Relaxed point defects in InSb (F-43m)

Each is one defect in a periodic cell, named by the atoms that it adds and removes. Nearby atoms may have rearranged, and its site needn't be the most stable one. Unless it was free, the lattice is the bulk crystal's, which may come from another functional.

One interstitial N atom (In27NSb27, charge -3), loosely relaxed in r2SCAN:
55
Lattice="9.8343 0 -9.8343 0 9.8343 -9.8343 9.8343 9.8343 0" pbc="T T T"
Sb 14.756 14.749 -18.209
Sb 11.471 11.476 -18.027
Sb 18.02 18.021 -18.02
In 16.034 13.476 -16.029
In 13.483 16.052 -16.033
N 14.755 14.761 -14.757
Sb 18.211 14.755 -14.759
Sb 14.753 18.243 -14.755
Sb 11.457 8.215 -14.726
Sb 14.745 11.317 -14.742
Sb 8.237 11.454 -14.714
Sb 11.298 14.768 -14.746
In 13.475 13.5 -13.467
In 16.03 16.05 -13.48
In 6.571 13.106 -13.096
In 9.826 9.806 -12.941
Sb 8.024 8.022 -11.656
Sb 11.585 11.573 -11.588
Sb 11.454 4.953 -11.452
Sb 14.728 8.214 -11.451
Sb 18.032 11.479 -11.477
Sb 11.48 18.024 -11.484
Sb 4.953 11.447 -11.434
Sb 8.236 14.713 -11.434
Sb 14.752 14.763 -11.29
In 6.574 3.269 -9.775
In 3.261 6.571 -9.763
In 9.828 6.744 -9.84
In 6.731 9.8 -9.849
In 12.942 9.808 -9.829
In 9.83 12.916 -9.831
In 9.832 19.654 -9.834
Sb 8.217 4.954 -8.215
Sb 4.942 8.221 -8.211
Sb 14.716 11.447 -8.241
Sb 11.434 14.713 -8.241
Sb 8.076 11.563 -8.075
Sb 11.63 8.035 -8.039
In 9.842 9.804 -6.721
In 6.578 0.094 -6.574
In 9.782 3.274 -6.566
In 0.075 6.566 -6.576
In 6.549 6.551 -6.55
In 3.267 9.79 -6.564
In 13.1 13.104 -6.575
Sb 11.435 11.448 -4.956
Sb 4.915 4.889 -4.919
Sb 8.205 8.221 -4.941
In 3.261 0.089 -3.261
In 0.065 3.27 -3.266
In 3.287 6.551 -3.281
In 9.761 6.572 -3.26
In 6.565 9.789 -3.261
In 3.261 3.264 -0.058
In 6.575 6.561 -0.065

One interstitial N atom (In27NSb27, charge -1), loosely relaxed in r2SCAN:
55
Lattice="9.8343 0 -9.8343 0 9.8343 -9.8343 9.8343 9.8343 0" pbc="T T T"
In 16.371 16.315 -19.443
Sb 18.195 18.159 -18.291
Sb 14.545 14.57 -18.072
Sb 10.971 10.975 -17.445
In 6.744 9.828 -16.506
In 9.812 6.716 -16.443
In 16.332 13.137 -16.391
In 13.099 16.351 -16.398
In 13.106 9.839 -16.071
Sb 14.853 18.016 -14.914
Sb 17.989 14.847 -14.846
Sb 8.247 11.474 -14.733
Sb 11.496 8.074 -14.566
Sb 14.832 11.499 -14.612
Sb 11.501 14.802 -14.644
In 19.595 13.212 -13.183
In 9.838 9.812 -13.056
In 6.588 13.039 -13.102
In 16.369 16.416 -13.121
In 13.147 6.478 -12.965
In 16.418 9.783 -13.007
In 13.132 13.121 -13.026
Sb 11.569 17.935 -11.663
Sb 4.907 11.421 -11.558
Sb 17.979 11.599 -11.491
Sb 11.382 4.913 -11.432
Sb 14.791 8.139 -11.364
Sb 8.139 8.214 -11.434
Sb 11.475 11.469 -11.422
Sb 8.12 14.738 -11.423
Sb 14.758 14.806 -11.41
In 3.264 6.616 -9.776
In 9.791 6.602 -9.799
In 13.146 9.842 -9.799
In 6.491 9.865 -9.804
In 9.834 13.147 -9.819
In 6.544 3.341 -9.738
N 2.071 11.181 -9.458
Sb 11.468 8.214 -8.168
Sb 8.164 11.502 -8.191
Sb 11.457 14.792 -8.161
Sb 8.177 4.99 -8.114
Sb 4.818 8.311 -8.111
Sb 14.763 11.486 -8.133
In 3.27 3.32 -6.517
In 9.871 3.406 -6.466
In 6.466 6.624 -6.533
In 9.816 9.872 -6.549
Sb 4.937 4.907 -4.853
Sb 8.181 8.211 -4.904
Sb 11.452 11.5 -4.898
In 13.202 9.78 -3.438
In 9.74 6.518 -3.251
In 0.401 0.313 -0.507
In 3.11 3.082 -0.138

One interstitial N atom (In27NSb27, charge +1), loosely relaxed in r2SCAN:
55
Lattice="9.8343 0 -9.8343 0 9.8343 -9.8343 9.8343 9.8343 0" pbc="T T T"
Sb 15.026 14.888 -18.058
Sb 18.05 18.1 -17.95
Sb 12.182 11.999 -17.579
In 9.83 6.566 -16.365
Sb 11.567 13.963 -15.544
Sb 11.487 8.175 -14.725
Sb 7.965 11.288 -14.737
Sb 14.953 11.405 -14.703
Sb 18.052 14.765 -14.718
Sb 14.52 17.884 -14.739
In 13.072 12.992 -13.294
In 9.831 3.272 -13.084
In 13.081 6.513 -13.066
In 9.796 9.799 -13.143
In 16.322 16.376 -13.145
Sb 14.544 14.759 -11.631
Sb 8.171 8.141 -11.516
Sb 14.781 8.15 -11.491
Sb 11.462 11.432 -11.547
Sb 5.022 11.477 -11.505
Sb 17.97 11.49 -11.502
Sb 8.304 14.712 -11.518
Sb 11.495 4.851 -11.414
Sb 11.491 18.334 -11.177
In 16.179 13.096 -10.019
In 9.799 6.503 -9.863
In 13.091 9.792 -9.893
In 3.62 13.293 -9.913
In 6.757 16.502 -9.898
In 3.261 6.576 -9.822
In 6.634 9.835 -9.846
In 9.939 13.097 -9.832
In 9.703 0.351 -9.564
N 10.29 2.046 -8.423
Sb 7.905 4.985 -8.396
Sb 11.445 8.15 -8.255
Sb 4.927 8.243 -8.224
Sb 14.69 11.438 -8.242
Sb 8.263 11.475 -8.219
Sb 11.482 14.778 -8.172
In 9.109 2.978 -6.916
In 13.042 6.4 -6.7
In 6.462 6.556 -6.57
In 16.145 9.673 -6.554
In 9.901 9.842 -6.583
In 6.649 13.101 -6.557
In 13.108 13.088 -6.573
In 3.424 9.754 -6.398
Sb 8.251 8.139 -5.007
Sb 4.871 4.917 -4.919
Sb 11.469 11.486 -4.905
In 6.569 3.317 -3.335
In 6.656 9.727 -3.256
In 3.263 0.047 -3.243
In 9.672 7 -2.888

One interstitial N atom (In27NSb27, charge -2, atomic moments summing to 0.6 μB), relaxed in r2SCAN:
55
Lattice="9.8343 0 -9.8343 0 9.8343 -9.8343 9.8343 9.8343 0" pbc="T T T"
Sb 14.753 14.752 -18.195
Sb 11.468 11.473 -18.03
Sb 18.019 18.032 -18.019
In 16.05 13.437 -16.042
In 13.483 16.044 -16.023
Sb 18.202 14.752 -14.756
Sb 14.753 18.229 -14.754
Sb 11.456 8.209 -14.72
Sb 14.745 11.277 -14.747
Sb 8.231 11.459 -14.719
N 14.757 14.708 -14.746
Sb 11.308 14.759 -14.749
In 16.031 16.047 -13.477
In 13.457 13.447 -13.448
In 6.562 13.103 -13.105
In 9.818 9.808 -12.968
Sb 8.035 8.026 -11.641
Sb 11.551 11.568 -11.559
Sb 14.722 8.211 -11.452
Sb 18.031 11.476 -11.477
Sb 8.209 14.741 -11.459
Sb 11.482 18.034 -11.485
Sb 11.453 4.958 -11.448
Sb 4.949 11.456 -11.438
Sb 14.752 14.76 -11.301
In 6.705 9.807 -9.855
In 6.582 3.264 -9.779
In 3.259 6.584 -9.778
In 9.833 6.747 -9.836
In 12.965 9.811 -9.823
In 9.833 13.031 -9.834
In 9.832 19.656 -9.835
Sb 8.219 4.959 -8.217
Sb 4.947 8.215 -8.215
Sb 14.719 11.454 -8.238
Sb 11.46 14.741 -8.214
Sb 8.11 11.565 -8.114
Sb 11.624 8.042 -8.042
In 9.847 9.811 -6.699
In 6.574 0.09 -6.574
In 9.782 3.267 -6.576
In 6.552 6.549 -6.553
In 0.059 6.58 -6.576
In 3.252 9.774 -6.581
In 13.11 13.101 -6.567
Sb 11.439 11.456 -4.954
Sb 4.917 4.897 -4.92
Sb 8.211 8.213 -4.948
In 3.262 0.087 -3.264
In 0.063 3.265 -3.256
In 3.286 6.547 -3.28
In 9.778 6.582 -3.261
In 6.579 9.773 -3.252
In 3.255 3.26 -0.051
In 6.575 6.577 -0.051

One interstitial N atom (In27NSb27, atomic moments summing to 0.5 μB), loosely relaxed in r2SCAN:
55
Lattice="9.8343 0 -9.8343 0 9.8343 -9.8343 9.8343 9.8343 0" pbc="T T T"
In 16.434 16.399 -19.545
Sb 18.254 18.207 -18.185
Sb 14.61 14.619 -18.146
Sb 11.092 11.103 -17.361
In 6.707 9.857 -16.465
In 9.84 6.659 -16.41
In 16.315 13.135 -16.428
In 13.129 16.335 -16.438
In 13.152 9.692 -16.063
Sb 14.841 18.004 -14.905
Sb 17.969 14.823 -14.85
Sb 8.191 11.479 -14.659
Sb 14.794 11.499 -14.658
Sb 11.508 14.768 -14.707
Sb 11.473 8.052 -14.531
In 19.597 13.2 -13.199
In 6.543 6.581 -13.124
In 16.423 9.812 -13.054
In 13.167 6.466 -12.956
In 9.84 9.823 -13.027
In 6.553 13.091 -13.042
In 13.11 13.11 -13.043
Sb 11.575 17.943 -11.646
Sb 11.352 4.931 -11.45
Sb 4.892 11.413 -11.531
Sb 17.998 11.587 -11.501
Sb 8.128 8.221 -11.433
Sb 14.792 8.183 -11.397
Sb 11.478 11.472 -11.409
Sb 8.182 14.757 -11.428
Sb 14.751 14.791 -11.446
In 6.524 3.315 -9.781
In 3.262 6.579 -9.798
In 9.793 6.627 -9.797
In 13.142 9.839 -9.793
In 6.502 9.875 -9.789
In 9.838 13.134 -9.798
N 2.034 11.193 -9.407
Sb 8.132 4.999 -8.172
Sb 11.478 8.21 -8.165
Sb 8.175 11.492 -8.177
Sb 11.471 14.775 -8.157
Sb 4.837 8.259 -8.146
Sb 14.763 11.485 -8.143
In 3.274 3.302 -6.512
In 6.475 6.613 -6.525
In 9.831 9.863 -6.545
In 9.688 3.446 -6.416
Sb 4.933 4.904 -4.857
Sb 8.19 8.205 -4.916
Sb 11.459 11.492 -4.897
In 13.2 9.778 -3.432
In 9.787 6.524 -3.29
In 0.35 0.249 -0.426
In 3.076 3.107 -0.186
